Relaxed structures from a DFT study of the aqueous cleavage of the Ge-O bond of Ge(OH)2F-OSiH3 (a cluster model of SiGe's oxide) by HF; 3 further explicit waters

They can include metastable forms and fragments. Learned potentials proposed many of the starting structures.

The reactants' complex (2 F, 1 Ge, 12 H, 6 O and 1 Si atoms, singlet), relaxed in B3LYP-D4 in a continuum of water:
22
pbc="F F F"
O 1.702 0.217 -0.8
Ge 0.784 1.669 -0.419
O -0.773 1.833 -1.208
F 1.714 3.065 -0.942
O 0.729 1.871 1.319
Si -0.173 1.404 2.626
F -1.732 -0.565 -1.796
O 0.683 -0.927 -2.961
O 0.914 -1.882 0.813
O -1.604 -1.651 0.288
H 1.397 -0.212 -1.658
H -1.169 0.954 -1.45
H -0.391 2.596 3.477
H -1.476 0.852 2.181
H 0.571 0.372 3.384
H -0.247 -0.911 -2.64
H -0.619 -1.738 0.55
H 0.912 -1.866 -3.042
H 1.164 -1.751 1.741
H 1.316 -1.128 0.319
H -2.025 -1.088 0.961
H -1.677 -1.113 -0.741

The products' complex (2 F, 1 Ge, 12 H, 6 O and 1 Si atoms, singlet), relaxed in B3LYP-D4 in a continuum of water:
22
pbc="F F F"
O -2.187 -0.94 1.088
Ge -1.935 -0.636 -0.673
O -2.287 -1.884 -1.906
F -3.637 0.038 -0.873
O 2.086 -0.102 0.017
Si 3.49 -0.253 -0.865
F -0.192 -1.3 -0.475
O 0.456 1.819 0.63
O -1.206 0.96 -1.144
O -0.723 0.79 2.626
H -3.114 -0.764 1.321
H -1.251 0.098 2.151
H 4.062 -1.611 -0.693
H 3.235 -0.01 -2.306
H 4.413 0.769 -0.326
H -0.119 0.305 3.211
H -1.907 1.593 -1.372
H -1.51 -2.449 -2.038
H 1.293 -0.652 -0.207
H 0.019 1.449 1.5
H 1.231 1.199 0.439
H -0.216 1.583 -0.105

An intermediate (2 F, 1 Ge, 12 H, 6 O and 1 Si atoms, singlet), relaxed in B3LYP-D4 in a continuum of water:
22
pbc="F F F"
O 1.413 1.022 0.126
Ge -0.367 1.152 0.452
O -1.537 0.894 -0.895
F -0.323 2.967 0.139
O -0.939 1.423 2.119
Si -1.271 0.365 3.346
F -0.379 -0.694 0.733
O 1.221 -2.65 -0.189
O -0.294 -0.374 -3.009
O 1.889 -0.719 -1.739
H 1.786 1.902 -0.051
H -1.832 1.755 -1.237
H -2.379 -0.556 2.992
H -1.687 1.197 4.501
H -0.076 -0.426 3.727
H 0.55 -2.072 0.24
H -0.814 0.097 -2.31
H 0.719 -3.368 -0.606
H -0.245 0.24 -3.758
H 1.053 -0.584 -2.335
H 1.707 -1.58 -1.213
H 1.807 0.011 -1.033

An intermediate (2 F, 1 Ge, 12 H, 6 O and 1 Si atoms, singlet), relaxed in B3LYP-D4 in a continuum of water:
22
pbc="F F F"
O -1.071 -1.261 -0.927
Ge -1.564 -1.161 0.788
O -0.729 -1.947 2.148
F -2.8 0.061 1.138
O -0.224 0.266 0.998
Si 1.175 0.277 1.948
F -2.837 -2.458 0.634
O 1.509 -0.74 -1.747
O 1.214 1.901 -2.31
O -0.585 2.268 -0.397
H -1.58 -1.94 -1.4
H -1.13 -2.804 2.367
H 0.813 0.313 3.379
H 2.002 -0.902 1.631
H 1.874 1.523 1.561
H 2.044 2.362 -2.111
H 1.699 -1.303 -2.512
H 0.596 -0.984 -1.466
H 1.403 0.939 -2.153
H -1.47 2.256 -0.796
H -0.406 1.136 0.383
H 0.067 2.196 -1.157

An intermediate (2 F, 1 Ge, 12 H, 6 O and 1 Si atoms, singlet), relaxed in B3LYP-D4 in a continuum of water:
22
pbc="F F F"
O 1.446 2.478 -1.108
Ge 0.003 1.501 -0.556
O 0.693 -0.006 -1.756
F -1.052 2.046 -1.938
O -1.177 0.245 0.027
Si -2.223 0.249 1.287
F -0.642 2.777 0.581
O 0.144 -2.49 -0.953
O 1.251 0.869 0.898
O 1.251 -1.655 1.432
H 1.19 3.034 -1.859
H 0.493 -0.944 -1.469
H -1.546 0.535 2.579
H -3.321 1.234 1.106
H -2.821 -1.109 1.361
H 2.173 1.141 0.754
H 0.674 -1.861 2.184
H 1.646 0.053 -1.936
H 0.553 -3.219 -1.447
H -0.809 -2.678 -0.952
H 1.251 -0.129 1.117
H 0.822 -2.073 0.649

An intermediate (2 F, 1 Ge, 12 H, 6 O and 1 Si atoms, singlet), relaxed in B3LYP-D4 in a continuum of water:
22
pbc="F F F"
O 1.111 1.216 1.005
Ge 1.032 -0.505 0.336
O -0.226 -1.251 1.437
F 2.416 -1.106 1.393
O -0.322 -0.083 -0.898
Si -0.139 0.252 -2.51
F 2.258 -0.22 -1.004
O -1.216 2.092 1.889
O 1.084 -2.479 -0.583
O -2.424 0.701 0.236
H 1.833 1.294 1.647
H 0.206 -1.57 2.243
H -1.512 0.474 -3.031
H 0.656 1.482 -2.741
H 0.473 -0.88 -3.244
H 1.953 -2.716 -0.948
H 0.859 -3.178 0.054
H -1.296 3.042 1.704
H -0.285 1.829 1.608
H -1.593 0.306 -0.264
H -2.88 -0.034 0.684
H -1.988 1.332 0.986

An intermediate (2 F, 1 Ge, 12 H, 6 O and 1 Si atoms, singlet), relaxed in B3LYP-D4 in a continuum of water:
22
pbc="F F F"
O -0.531 1.65 0.793
Ge -1.585 0.114 0.014
O -2.431 -1.302 -0.761
F -3.065 0.922 0.691
O 0.224 -0.439 -0.825
Si 0.874 0.067 -2.301
F -1.659 1.162 -1.489
O 1.462 -1.483 1.199
O -1.105 -0.787 1.538
O 1.945 1.221 1.435
H 0.442 1.48 1.05
H 1.768 -2.4 1.267
H 1.108 1.525 -2.284
H 2.16 -0.657 -2.419
H -0.046 -0.321 -3.386
H -1.699 -1.544 1.659
H 2.151 1.535 2.329
H -2.863 -1.032 -1.586
H 0.819 -0.93 -0.173
H 0.549 -1.443 1.581
H -0.532 2.416 0.194
H 2.014 0.243 1.476
